Relaxed surfaces of WTe3Pb (P-1)

Miller indices refer to the conventional cell with roughly a = 6.4 Å, b = 6.8 Å, c = 13.7 Å, alpha = 97.5°, beta = 85.0°, gamma = 90.0°. A slab's termination, or an adsorbate's site, needn't be the most stable one. Unless it was free, the lattice is the bulk crystal's, which may come from another functional.

A (001) slab (4 Pb, 12 Te and 4 W atoms), relaxed in r2SCAN+rVV10 with the first 8 atoms held:
20
Lattice="6.3929 0 0 0.0009 6.8131 0 0 0 25.1654" pbc="T T F"
Te 2.203 2.526 10.363
Te 5.392 5.93 10.383
Pb 5.353 2.305 10.525
Pb 2.243 5.711 10.507
Te 0.694 0.764 13.642
Te 0.691 4.177 13.643
Te 3.961 2.469 14.246
Te 3.946 5.875 14.239
Pb 2.191 2.73 7.398
Pb 5.403 6.136 7.418
Te 5.396 2.498 7.519
Te 2.197 5.905 7.499
W 0.06 2.469 15.629
W 0.055 5.877 15.628
W 2.339 0.766 15.809
W 2.338 4.173 15.809
Te 4.837 0.766 17.195
Te 4.837 4.174 17.195
Te 1.704 2.47 17.796
Te 1.701 5.876 17.795

A (100) slab (8 Pb, 24 Te and 8 W atoms), relaxed in r2SCAN+rVV10:
40
Lattice="6.8131 0 0 -1.7886 13.5955 0 0 0 26.8684" pbc="T T F"
Te 2.564 1.375 7.136
Te 5.965 2.015 7.452
Te -0.814 8.755 8.412
Pb 2.304 8.724 8.636
Te 2.606 5.757 8.672
Pb 5.767 5.816 8.89
W 0.839 0.704 9.156
W 4.269 0.702 9.166
Te 4.177 12.288 9.64
Te 0.762 12.28 9.692
Te 0.852 2.855 10.744
Te 4.261 2.849 10.752
W 2.555 0.863 11.395
W 5.966 0.868 11.421
Pb -0.989 9.19 11.493
Te 2.557 9.087 11.666
Pb 2.626 6.094 11.779
Te 5.931 6.207 11.931
Te -0.939 12.937 13.019
Te 2.474 12.956 13.036
Te 2.553 2.331 13.832
Te 5.966 2.35 13.849
Te -0.904 9.08 14.937
Pb 2.401 9.193 15.089
Te 2.47 6.2 15.202
W 0.85 0.824 15.448
Pb -0.797 6.097 15.376
W 4.261 0.829 15.473
Te 0.766 12.438 16.116
Te 4.175 12.432 16.125
Te 0.85 2.999 17.228
Te 4.264 3.007 17.176
W 2.547 0.99 17.702
W 5.976 0.988 17.712
Pb -0.74 9.471 17.979
Pb 2.723 6.563 18.232
Te 2.421 9.531 18.197
Te 5.841 6.532 18.456
Te -0.938 13.273 19.416
Te 4.251 0.317 19.733

A (10-1) slab (8 Pb, 24 Te and 8 W atoms), relaxed in r2SCAN+rVV10:
40
Lattice="6.8131 0 0 -1.7878 15.5254 0 0 0 25.2316" pbc="T T F"
Te 0.766 15.099 6.812
Te 4.169 14.375 6.867
Te 2.544 8.248 7.606
Pb 5.714 8.332 7.8
W -0.913 14.885 8.943
Te 5.882 5.629 9.047
W 2.464 14.88 8.951
Pb 2.676 5.756 9.245
Te 0.857 2.02 9.268
Te 4.253 2.014 9.264
Pb 2.351 9.789 10.253
Te 0.77 13.375 10.361
Te 4.189 13.405 10.411
Te -0.895 9.766 10.469
W 2.555 0.604 10.827
W 5.961 0.61 10.813
Pb -0.736 7.041 11.781
Te 2.502 7.263 11.868
Te 2.556 3.057 12.247
Te 5.961 3.069 12.258
Te 0.853 0.057 12.974
Te 4.258 0.069 12.985
Te 2.524 11.388 13.363
Pb -1.051 11.611 13.451
W 0.853 2.516 14.418
W 4.259 2.523 14.404
Te 0.837 5.247 14.821
Te -0.892 8.886 14.763
Te 4.256 5.276 14.87
Pb 2.675 8.862 14.978
Te 2.561 1.112 15.967
Te 5.957 1.106 15.964
Pb 2.35 12.896 15.987
Te -0.856 13.023 16.185
W 2.562 3.771 16.281
W 5.939 3.767 16.288
Pb -0.688 10.32 17.431
Te 2.482 10.403 17.626
Te 4.26 3.552 18.42
Te 0.857 4.276 18.364

A (121) slab (16 Pb, 48 Te and 16 W atoms), relaxed in r2SCAN+rVV10:
80
Lattice="14.4869 0 0 3.7424 14.1269 0 0 0 26.4695" pbc="T T F"
Te 8.338 10.774 6.955
Te 15.572 10.844 6.952
Te 4.725 10.897 7.347
Te 11.967 10.939 7.343
Te 1.149 2.887 7.964
Pb 8.31 3.014 8.179
Te 8.357 5.936 8.597
Pb 15.559 5.692 8.875
W 6.833 11.338 9.034
W 14.066 11.385 9.04
W 9.776 11.3 9.085
W 17.024 11.313 9.085
Te 5.491 2.66 9.231
Pb 12.948 2.57 9.45
Te 12.731 5.531 9.994
Pb 5.663 5.548 10.085
Te 4.674 12.756 10.083
Te 11.887 12.781 10.097
Te 2.942 8.972 10.164
Te 10.204 8.972 10.174
Te 8.277 13.155 10.342
Te 15.535 13.177 10.352
Te 6.523 9.265 10.491
Te 13.772 9.293 10.469
Pb 2.461 2.236 10.654
Te 9.785 2.417 10.785
Pb 9.653 5.373 11.336
Te 2.558 5.139 11.489
W 15.992 10.792 11.649
W 8.747 10.789 11.654
W 11.556 10.565 11.946
Pb 6.885 1.912 11.966
W 4.309 10.539 11.952
Te 14.158 2.024 12.197
Te 6.867 4.824 12.798
Pb 14.139 4.989 12.783
Te 6.485 11.87 13.095
Te 13.753 11.869 13.097
Te 4.543 8.141 13.177
Te 11.782 8.161 13.163
Te 10.113 12.411 13.293
Te 17.361 12.39 13.307
Te 8.172 8.682 13.375
Te 15.39 8.682 13.373
Pb 11.262 1.436 13.686
Te 4.047 1.601 13.671
Te 11.243 4.401 14.272
Pb 4.029 4.512 14.503
W 3.1 9.987 14.524
W 10.347 10.012 14.518
W 5.909 9.762 14.815
W 13.152 9.76 14.821
Te 8.356 1.286 14.981
Pb 1.261 1.052 15.134
Te 1.129 4.008 15.685
Pb 8.453 4.189 15.815
Te 8.134 11.287 15.979
Te 15.371 11.259 16
Te 6.379 7.396 16.128
Te 13.608 7.374 16.117
Te 4.453 11.579 16.296
Te 11.714 11.58 16.306
Pb 5.251 0.876 16.385
Te 2.769 7.771 16.373
Te 9.982 7.796 16.386
Te 12.67 0.894 16.475
Pb 12.452 3.855 17.019
Te 5.423 3.765 17.239
W 7.823 9.214 17.436
W 12.119 9.238 17.384
W 15.078 9.166 17.43
W 4.88 9.251 17.384
Pb 9.842 0.732 17.595
Te 2.557 0.489 17.872
Pb 2.605 3.411 18.291
Te 9.765 3.538 18.505
Te 2.69 9.612 19.127
Te 9.931 9.655 19.123
Te 13.571 9.708 19.518
Te 6.318 9.777 19.515

A (101) slab (8 Pb, 24 Te and 8 W atoms), relaxed in r2SCAN+rVV10 with the first 20 atoms held:
40
Lattice="6.8131 0 0 -1.7894 14.5042 0 0 0 24.8103" pbc="T T F"
Pb 6.127 2.95 10.313
Te 2.499 3.071 10.402
W 0.766 11.891 10.516
W 4.172 11.889 10.52
Te -0.941 13.971 10.639
Te 2.472 13.973 10.636
Te 5.931 5.733 11.424
Pb 2.306 5.878 11.439
Te -0.937 9.851 11.455
Te 2.47 9.851 11.471
Te 0.767 12.29 13.339
Pb 2.721 1.758 13.372
Te 5.908 1.904 13.386
Te 4.174 12.29 13.355
Te 0.764 8.168 14.174
Te 4.178 8.17 14.172
W 2.471 10.25 14.294
W -0.935 10.252 14.29
Te 2.527 4.566 14.408
Pb 5.712 4.687 14.498
Te 0.773 14.266 7.025
Te 4.173 14.324 7.102
Te 5.867 4.061 7.396
Pb 2.729 4.037 7.52
Te 0.762 10.527 8.096
Te 4.181 10.532 8.089
Te 2.549 6.873 8.444
W -0.937 12.598 8.37
W 2.472 12.588 8.37
Pb 5.696 6.795 8.566
Pb 6.143 0.842 16.244
Te 2.477 0.764 16.367
W 4.173 9.543 16.44
W 0.765 9.553 16.44
Te -0.944 11.609 16.721
Te 2.475 11.614 16.715
Pb 2.297 3.6 17.29
Te 5.972 3.576 17.414
Te -0.937 7.817 17.708
Te 2.464 7.875 17.785

A (102) slab (12 Pb, 36 Te and 12 W atoms), relaxed in r2SCAN+rVV10 with the first 22 atoms held:
60
Lattice="6.8131 0 0 -1.7902 17.8226 0 0 0 28.9802" pbc="T T F"
Te 2.527 0.633 11.771
Pb 4.338 14.148 12.228
Te 0.709 14.232 12.352
Te 0.764 4.105 12.756
Te 4.178 4.108 12.755
Te 0.767 8.269 13.35
Te 4.174 8.264 13.365
W 2.471 6.027 13.566
W 5.878 6.03 13.563
Te 4.141 16.398 14.207
Pb 0.516 16.531 14.269
Pb 0.931 12.001 14.711
Te 4.119 12.134 14.773
W 0.767 4.682 15.414
W 4.173 4.679 15.417
Te 2.47 2.441 15.631
Te 5.877 2.445 15.615
Te 2.473 6.604 16.224
Te 5.873 6.601 16.226
Te 0.738 14.3 16.628
Pb 3.922 14.383 16.753
Te 0.71 10.076 17.21
Te 2.472 0.552 7.375
Pb 6.137 0.5 7.504
Te 0.765 8.428 7.845
Te 4.174 8.439 7.839
Te 0.767 12.247 8.05
Te 4.174 12.352 8.369
W -0.943 10.254 8.848
W 2.475 10.255 8.842
Te 5.961 2.843 9.292
Pb 2.313 2.661 9.435
Pb 0.853 16.242 9.69
Te 4.113 16.273 9.768
W 0.765 8.834 10.588
W 4.173 8.829 10.602
Te 2.472 6.608 10.766
Te 5.874 6.614 10.766
Te -0.939 10.737 11.472
Te 2.471 10.741 11.463
Pb 5.784 0.777 11.702
Pb 4.266 9.932 17.278
Te -1.024 17.791 17.517
Te 2.386 17.795 17.508
Te 0.766 4.101 18.214
Te 4.176 4.095 18.214
W 2.472 1.875 18.392
W 5.878 1.88 18.378
Te 4.147 12.259 19.212
Pb 0.595 12.289 19.291
Pb 0.924 8.048 19.545
Te 4.089 7.867 19.688
W 0.763 0.454 20.138
W 4.18 0.455 20.132
Te 4.086 16.179 20.611
Te 0.681 16.284 20.93
Te 2.472 2.281 21.135
Te 5.877 2.27 21.141
Pb 3.913 10.209 21.477
Te 0.765 10.157 21.605

A (1-21) slab (16 Pb, 48 Te and 16 W atoms), relaxed in r2SCAN+rVV10 with the first 28 atoms held:
80
Lattice="14.4884 0 0 -5.4249 13.57 0 0 0 25.989" pbc="T T F"
Te 4.342 7.98 10.824
Pb -3.039 8.109 11.008
W 0.825 13.386 11.288
W 8.065 13.386 11.285
W -1.989 13.18 11.704
W 5.251 13.18 11.701
Pb 0.051 4.886 11.981
Te 7.158 5.016 12.165
Te -0.073 7.864 12.324
Te 1.202 1.122 12.542
Te 8.46 1.128 12.55
Pb 7.102 7.994 12.548
Te 4.887 1.723 12.611
Te 12.131 1.721 12.619
Pb 10.04 4.811 13.441
Te -2.233 11.082 13.378
Te 5.012 11.084 13.37
Te 1.452 11.683 13.447
Te 8.683 11.677 13.439
Te 2.727 4.941 13.665
Te 9.984 7.788 13.824
Pb 2.603 7.918 14.008
W -0.781 13.195 14.285
W 6.467 13.194 14.288
W -3.596 12.989 14.701
W 3.653 12.988 14.704
Pb 5.693 4.695 14.981
Te -1.688 4.825 15.165
Te 1.204 12.302 6.762
Te 8.476 12.292 6.784
Te 4.83 12.507 7.118
Te -2.415 12.609 7.086
Te 5.714 5.311 7.724
Pb -1.476 5.486 8.011
Te -1.638 8.385 8.133
Pb 5.84 8.24 8.214
W 2.708 13.348 8.646
W -4.524 13.394 8.645
W -0.235 13.343 8.702
W 7.017 13.324 8.713
Te 1.355 5.278 9.15
Pb 8.364 5.182 9.329
Te 3.074 1.407 9.416
Te 10.299 1.372 9.391
Te 6.705 1.849 9.518
Te -0.566 1.867 9.517
Te 8.574 8.154 9.541
Pb 1.131 8.261 9.543
Te -0.63 11.298 10.267
Te 6.609 11.283 10.286
Pb 4.341 5.003 10.43
Te 3.032 11.639 10.512
Te -4.191 11.666 10.495
Te 11.52 5.124 10.652
Te 5.623 7.681 15.337
Te 6.845 1.139 15.494
Te -0.378 1.166 15.477
Pb -1.687 7.801 15.559
Te 3.285 1.507 15.722
Te 10.534 1.522 15.703
Pb 1.523 4.543 16.446
Te 8.569 4.65 16.448
Te 3.22 10.938 16.472
Te -4.051 10.955 16.471
Te -0.42 11.398 16.573
Te 6.844 11.433 16.598
Pb 8.779 7.622 16.66
Te 1.3 7.527 16.839
W -2.535 13.032 17.287
W 1.754 12.981 17.344
W 9.01 13.027 17.343
W 4.701 13.05 17.276
Pb 11.303 4.565 17.775
Te 4.293 4.419 17.856
Pb 4.131 7.318 17.978
Te 11.429 7.494 18.265
Te 5.069 0.195 18.903
Te 12.313 0.298 18.871
Te 1.45 0.503 19.227
Te 8.667 0.513 19.205

A (12-2) slab (20 Pb, 60 Te and 20 W atoms), relaxed in r2SCAN+rVV10 with the first 28 atoms held:
100
Lattice="14.4869 0 0 1.3039 14.4354 0 0 0 28.9048" pbc="T T F"
Te 5.227 2.763 12.024
Te 12.483 2.754 12.019
Te 0.835 7.169 12.826
Pb 5.205 10.449 13.011
Pb 8.147 7.109 13.073
Te 12.517 10.39 13.258
Te 6.822 0.36 14.06
Te 14.052 0.369 14.065
W 1.793 2.091 14.22
W 9.041 2.091 14.218
Te 5.263 7.706 14.224
Te 4.558 14.229 14.245
Te 11.795 14.226 14.241
Pb 12.646 7.632 14.44
Pb 9.551 10.967 14.465
W 4.614 2.073 14.685
W 11.853 2.073 14.687
Te 3.153 4.371 14.66
Te 10.403 4.374 14.663
Te 2.448 10.893 14.681
Te 6.841 3.795 14.84
Te 14.072 3.804 14.844
Te 9.68 8.21 15.647
Pb 14.05 11.49 15.832
Pb 2.505 8.15 15.894
Te 6.876 11.431 16.079
Te 1.18 1.401 16.881
Te 8.41 1.41 16.885
Te 9.711 8.446 7.744
Te 8.326 12.512 7.81
Te 15.579 12.558 7.769
Te 4.714 12.937 7.949
Pb 2.264 8.49 7.955
Te 11.955 12.879 8.015
Te 2.383 5.676 8.737
Te 3.364 1.645 9.03
Te 10.598 1.626 9.022
Te 6.979 2.111 8.966
Te 14.211 2.123 8.974
W 6.833 14.31 9.023
W 14.079 14.311 9.03
Pb 9.573 5.808 9.089
Pb 7.01 8.996 9.099
Te 14.005 9.031 9.095
W 2.534 14.317 9.089
W 9.769 14.292 9.113
Te 6.758 6.201 10.15
Pb 14.118 6.217 10.179
Pb 11.061 9.533 10.271
Te 3.817 9.444 10.42
W 7.432 1.033 11.45
Pb 3.791 6.557 11.372
Te 2.937 13.135 11.372
Te 10.187 13.133 11.404
Te 13.764 13.541 11.433
Te 6.5 13.561 11.432
W 0.19 1.034 11.451
Te 11.076 6.779 11.55
W 3.013 1.024 11.846
W 10.27 1.018 11.843
Te 1.549 3.308 11.813
Te 8.802 3.299 11.804
Te 8.14 9.903 11.822
Pb 15.37 10.001 11.818
Te 4.858 0.856 17.092
Te 12.092 0.865 17.101
W 3.394 3.14 17.059
W 10.624 3.146 17.062
Pb 6.827 8.598 17.087
Te 14.058 8.696 17.083
Te 11.122 11.82 17.355
W 6.217 3.13 17.454
W 13.461 3.131 17.455
Te 1.21 5.038 17.473
Te 8.434 5.058 17.471
Te 4.774 5.465 17.533
Te 12.01 5.467 17.501
Pb 3.92 12.042 17.533
Te 3.893 9.156 18.485
Pb 11.136 9.067 18.634
Pb 8.079 12.382 18.725
Te 15.44 12.398 18.755
W 5.176 4.283 19.815
W 12.428 4.308 19.792
Te 8.192 9.569 19.81
Pb 15.188 9.604 19.806
Pb 12.625 12.792 19.816
Te 6.682 2.041 19.931
Te 13.914 2.053 19.939
Te 3.042 2.519 19.875
Te 10.295 2.538 19.883
W 0.878 4.29 19.882
W 8.119 4.289 19.875
Te 5.327 12.923 20.168
Te 10.242 5.721 20.89
Pb 5.447 10.11 20.95
Te 2.997 5.662 20.956
Te 6.619 6.042 21.135
Te 13.872 6.088 21.095
Te 12.487 10.153 21.161

A (-121) slab (20 Pb, 60 Te and 20 W atoms), relaxed in r2SCAN+rVV10 with the first 34 atoms held:
100
Lattice="14.4884 0 0 5.859 14.4882 0 0 0 28.4269" pbc="T T F"
Te 4.887 3.894 11.588
Te 12.131 3.896 11.595
Pb 12.744 10.645 11.743
Te 8.46 3.327 11.778
Te 15.691 3.319 11.774
Pb 5.693 7.581 12.514
Te 12.8 7.775 12.627
Te 15.626 10.986 12.99
Pb 8.245 11.18 13.103
Te 14.108 0.946 13.839
Te 6.877 0.954 13.843
Pb 15.682 8.117 13.874
Te 3.192 0.379 14.029
Te 10.437 0.378 14.022
W 4.644 2.678 13.98
W 11.892 2.679 13.983
Te 8.369 8.328 14.024
W 1.829 2.663 14.444
W 9.077 2.663 14.447
Te 3.285 4.964 14.405
Te 10.529 4.963 14.398
Te 11.211 11.502 14.403
Te 6.844 4.387 14.584
Te 14.102 4.396 14.588
Pb 18.386 11.713 14.553
Pb 11.335 8.65 15.324
Te 3.954 8.844 15.437
Te 6.78 12.054 15.8
Pb 13.887 12.248 15.913
Te 5.261 2.014 16.649
Te 12.519 2.023 16.653
Pb 6.836 9.185 16.684
Te 1.59 1.446 16.832
Te 8.834 1.447 16.839
Te 4.028 9.257 7.481
Te 12.506 13.195 7.532
Te 19.756 13.17 7.546
Pb 11.268 9.29 7.832
Te 8.882 13.538 7.753
Te 16.129 13.493 7.809
Te 11.2 6.393 8.473
Pb 4.157 6.569 8.611
Te 6.713 2.695 8.743
Te 13.944 2.683 8.74
W 0.913 0.447 8.796
W 8.151 0.445 8.814
Te 3.08 2.222 8.803
Te 10.328 2.194 8.796
W 12.457 0.429 8.894
W 5.209 0.452 8.871
Te 14.077 9.705 8.881
Pb 6.678 9.862 8.975
Te 6.97 6.912 9.739
Pb 13.927 6.896 9.859
Pb 17.04 10.172 10.08
Te 9.796 10.102 10.366
Pb 9.866 7.185 11.131
Te 17.106 7.315 11.145
W 6.251 1.618 11.224
W 13.488 1.609 11.227
Te 10.671 13.767 11.158
Te 17.91 13.755 11.187
Te 7.103 14.189 11.207
Te 14.326 14.167 11.218
W 3.427 1.602 11.624
W 10.665 1.596 11.617
Te 5.432 10.511 11.701
Te 14.148 9.319 16.726
W 3.056 3.746 16.81
W 10.294 3.74 16.803
W 7.471 3.723 17.203
W 14.722 3.732 17.199
Te 12.477 5.641 17.22
Te 5.254 5.663 17.209
Te 16.158 6.075 17.24
Te 8.909 6.063 17.268
Te 16.963 12.515 17.282
Pb 9.714 12.645 17.296
Te 9.784 9.728 18.061
Pb 17.028 9.658 18.347
Pb 5.653 12.934 18.568
Te 12.611 12.918 18.688
W 15.753 4.912 19.533
Pb 12.902 9.968 19.452
Te 5.504 10.124 19.546
Te 3.393 3.148 19.631
Te 10.641 3.12 19.624
W 5.57 4.897 19.613
W 8.512 4.889 19.556
W 12.808 4.894 19.631
Te 7.008 2.647 19.684
Te 14.266 2.659 19.687
Pb 15.423 13.261 19.816
Te 8.381 13.436 19.954
Te 3.451 6.336 20.618
Pb 8.313 10.54 20.595
Te 10.698 6.291 20.674
Te 7.074 6.634 20.895
Te 14.312 6.66 20.881
Te 15.552 10.573 20.946
